Relaxed surfaces of WAl (P4/nmm)

Miller indices refer to the conventional cell with roughly a = 3.3 Å, c = 5.8 Å. A slab's termination, or an adsorbate's site, needn't be the most stable one. Unless it was free, the lattice is the bulk crystal's, which may come from another functional.

A (110) slab with H2O added as an adsorbate (Al16H2OW16), relaxed in r2SCAN with the first 16 atoms held:
35
Lattice="4.5898 5.8262 0 -4.5898 5.8262 0 0 0 21.6247" pbc="T T F"
Al 0 2.196 6.044
Al -2.295 3.631 6.044
Al 2.295 3.631 6.044
Al 0 8.022 6.044
W 0 5.174 6.211
W -2.295 6.478 6.211
W 2.295 6.478 6.211
W 0 11 6.211
W 0 0.688 8.397
Al 0 3.632 8.424
W -2.295 5.139 8.397
W 2.295 5.139 8.397
W 0 6.514 8.397
Al -2.295 8.021 8.424
Al 2.295 8.021 8.424
Al 0 9.458 8.424
Al 0.003 2.192 10.688
Al -2.295 3.636 10.689
Al 2.295 3.637 10.745
W 0.017 5.139 10.73
W -2.294 6.519 10.731
W 2.295 6.517 10.709
Al -0.003 8.021 10.689
W -0.018 10.965 10.73
W -0.008 0.645 12.893
W -2.296 5.185 12.92
W 0.005 6.474 12.893
Al -0.008 3.606 13.044
W 2.295 5.146 13.045
Al 2.295 8.018 13.029
Al -2.295 7.991 13.114
Al 0.008 9.434 13.055
O 2.25 4.999 15.393
H 1.322 5.204 15.578
H 2.743 5.788 15.65

A (110) slab with NH3 added as an adsorbate (Al16H3NW16), relaxed in r2SCAN with the first 16 atoms held:
36
Lattice="4.5898 5.8262 0 -4.5898 5.8262 0 0 0 21.6247" pbc="T T F"
Al 0 2.196 6.044
Al -2.295 3.631 6.044
Al 2.295 3.631 6.044
Al 0 8.022 6.044
W 0 5.174 6.211
W -2.295 6.478 6.211
W 2.295 6.478 6.211
W 0 11 6.211
W 0 0.688 8.397
Al 0 3.632 8.424
W -2.295 5.139 8.397
W 2.295 5.139 8.397
W 0 6.514 8.397
Al -2.295 8.021 8.424
Al 2.295 8.021 8.424
Al 0 9.458 8.424
Al -2.293 3.636 10.688
Al 2.293 3.635 10.689
W 0 5.132 10.735
W -2.316 6.513 10.732
W 2.316 6.513 10.732
Al 0 8.019 10.686
W 0 10.96 10.698
Al 0 2.192 10.758
W -2.307 5.187 12.897
W 2.308 5.186 12.898
W 0.001 6.471 12.919
Al -2.284 8.053 13.036
Al 2.285 8.054 13.035
Al 0 9.466 13.015
W -0.001 0.689 13.086
Al 0 3.673 13.123
N -0.005 0.815 15.383
H -0.885 1.194 15.714
H 0.748 1.402 15.723
H -4.48 5.717 15.777

A (110) slab with NH3 added as an adsorbate (Al16H3NW16), relaxed in r2SCAN with the first 16 atoms held:
36
Lattice="4.5898 5.8262 0 -4.5898 5.8262 0 0 0 21.6247" pbc="T T F"
Al 0 2.196 6.044
Al -2.295 3.631 6.044
Al 2.295 3.631 6.044
Al 0 8.022 6.044
W 0 5.174 6.211
W -2.295 6.478 6.211
W 2.295 6.478 6.211
W 0 11 6.211
W 0 0.688 8.397
Al 0 3.632 8.424
W -2.295 5.139 8.397
W 2.295 5.139 8.397
W 0 6.514 8.397
Al -2.295 8.021 8.424
Al 2.295 8.021 8.424
Al 0 9.458 8.424
Al -2.299 3.631 10.685
Al 2.299 3.631 10.683
W 0 5.138 10.748
W -2.299 6.512 10.724
W 2.299 6.512 10.724
Al 0 8.014 10.689
W 0.001 10.968 10.724
Al 0 2.23 10.776
W 0 0.629 12.93
W -2.29 5.168 12.897
W 2.288 5.168 12.896
W -0.001 6.465 12.918
Al -2.331 8.034 13.042
Al 2.33 8.033 13.045
Al 0 9.445 13.058
Al -0.002 3.66 13.525
N 0.013 3.555 15.639
H 0.463 2.711 15.98
H -0.932 3.587 16.011
H 0.518 4.36 15.998
